Relaxed surfaces of Sr5In2Bi6 (Pbam)

Miller indices refer to the conventional cell with roughly a = 7.9 Å, b = 24.9 Å, c = 4.8 Å. A slab's termination, or an adsorbate's site, needn't be the most stable one. Unless it was free, the lattice is the bulk crystal's, which may come from another functional.

A (130) slab (24 Bi, 8 In and 20 Sr atoms), relaxed in r2SCAN+rVV10 with the first 25 atoms held:
52
Lattice="4.7582 0 0 0 34.0783 0 0 0 28.7546" pbc="T T F"
Bi 2.379 20.025 11.928
Bi 2.379 2.9 12.01
Sr 0 0.107 12.17
Sr 0 17.53 12.573
In 2.379 7.724 12.664
Bi 2.379 10.611 13.286
Bi 2.379 27.734 13.373
Sr 0 13.098 13.501
Sr 0 4.589 13.696
Sr 0 21.628 13.696
Sr 0 30.158 13.891
Bi 2.379 15.522 14.019
Bi 2.379 32.644 14.106
In 2.379 1.454 14.728
Sr 0 25.726 14.819
Sr 0 9.071 15.222
Bi 2.379 6.278 15.381
Bi 2.379 23.23 15.464
Bi 0 18.994 15.788
Bi 0 2.372 16.227
In 2.379 28.216 16.287
Sr 0 15.617 16.513
Sr 0 33.045 16.552
Bi 0 12.212 16.838
In 2.379 20.447 16.778
Bi 2.379 22.314 7.718
Sr 0 24.721 8.136
Sr 0 16.087 8.271
Bi 2.379 27.214 8.463
Sr 0 20.51 9.346
In 2.379 29.889 9.438
Bi 2.379 17.757 9.678
Bi 0 13.448 10.066
Bi 0 31.152 10.502
In 2.379 22.858 10.591
Sr 0 27.577 10.927
Sr 0 10.105 11.006
In 2.379 14.95 11.11
Bi 0 6.811 11.161
Bi 0 24.253 11.608
Bi 0 29.572 17.37
Sr 0 5.518 17.637
Bi 2.379 25.416 17.582
Bi 2.379 7.964 17.929
Sr 0 22.885 18.219
In 2.379 12.967 18.395
Bi 2.379 15.973 19.024
Sr 0 18.557 19.188
Sr 0 10.018 19.376
Bi 2.379 20.908 19.671
Sr 0 14.094 20.659
Bi 2.379 11.697 21.07

A (100) slab (24 Bi, 8 In and 20 Sr atoms), relaxed in r2SCAN+rVV10:
52
Lattice="4.7582 0 0 0 24.6688 0 0 0 35.5985" pbc="T T F"
Bi 0 20.971 7.74
Sr 0 24.155 8.136
In 2.379 21.572 9.463
Sr 0 18.624 10.133
Bi 2.379 24.603 10.278
Bi 0 15.589 11.777
Sr 0 2.104 11.865
Bi 2.379 4.529 11.9
Bi 2.379 20.059 12.007
Sr 0 22.503 12.339
Bi 2.379 0.043 13.544
In 2.379 15.52 13.467
Sr 0 5.972 13.799
Sr 0 18.4 13.933
Bi 2.379 12.561 14.257
In 2.379 3.014 14.415
Sr 0 10.306 15.518
Bi 2.379 7.791 15.617
Bi 0 21.368 15.733
Sr 0 0.071 15.897
Bi 2.379 17.099 15.997
Bi 0 3.407 16.127
Sr 0 14.639 16.077
Bi 2.379 12.343 17.27
In 2.379 21.739 17.455
Sr 0 6.387 17.731
Sr 0 18.721 17.867
In 2.379 9.405 18.143
Bi 2.379 0.008 18.329
Sr 0 2.304 19.522
Bi 0 15.741 19.472
Bi 2.379 4.765 19.601
Sr 0 12.406 19.702
Bi 0 9.034 19.866
Bi 2.379 20.126 19.982
Sr 0 22.641 20.08
In 2.379 15.348 21.184
Bi 2.379 0.227 21.342
Sr 0 6.066 21.665
Sr 0 18.307 21.799
In 2.379 3.185 22.131
Bi 2.379 12.378 22.054
Sr 0 10.169 23.259
Bi 2.379 7.724 23.591
Sr 0 14.438 23.734
Bi 2.379 16.863 23.699
Bi 0 3.254 23.822
Bi 2.379 12.269 25.321
Sr 0 6.29 25.465
In 2.379 9.238 26.135
Sr 0 11.821 27.463
Bi 0 8.636 27.858

A (110) slab (24 Bi, 8 In and 20 Sr atoms), relaxed in r2SCAN+rVV10 with the first 30 atoms held:
52
Lattice="4.7582 0 0 0 25.8838 0 0 0 32.9446" pbc="T T F"
Sr 0 18.674 12.34
Sr 0 23.049 12.558
Sr 0 9.954 12.918
Sr 0 14.328 13.136
Sr 0 1.555 13.667
Bi 2.379 25 14.086
Bi 2.379 4.081 14.181
In 2.379 7.158 14.22
Bi 2.379 12.095 14.201
Bi 2.379 16.908 14.217
Bi 0 20.789 15.169
Bi 0 8.031 15.747
In 2.379 14.418 16.025
Sr 0 23.992 16.369
Sr 0 4.746 16.472
Sr 0 17.688 16.472
Sr 0 11.383 16.575
In 2.379 20.958 16.919
Bi 0 1.461 17.198
Bi 0 14.586 17.775
In 2.379 2.333 18.725
Bi 2.379 18.467 18.728
Bi 2.379 23.281 18.744
Bi 2.379 5.411 18.764
Bi 2.379 10.375 18.859
Sr 0 7.937 19.278
Sr 0 21.047 19.809
Sr 0 25.422 20.027
Sr 0 12.327 20.387
Sr 0 16.701 20.605
Bi 0 18.582 7.431
Sr 0 15.671 8.812
Sr 0 21.496 8.966
Sr 0 2.12 9.124
In 2.379 18.537 9.264
Bi 0 24.85 9.63
Bi 2.379 15.946 10.998
Bi 2.379 3.023 11.11
Bi 2.379 20.852 11.181
In 2.379 25.774 11.211
Bi 2.379 8.019 11.411
Sr 0 5.637 12.034
Sr 0 3.876 21.097
Bi 2.379 1.436 21.507
Bi 2.379 6.45 21.619
Bi 2.379 14.406 21.578
Bi 2.379 19.276 21.638
In 2.379 9.558 21.698
Bi 0 10.269 23.26
In 2.379 16.767 23.391
Sr 0 13.821 23.892
Bi 0 17.015 25.058
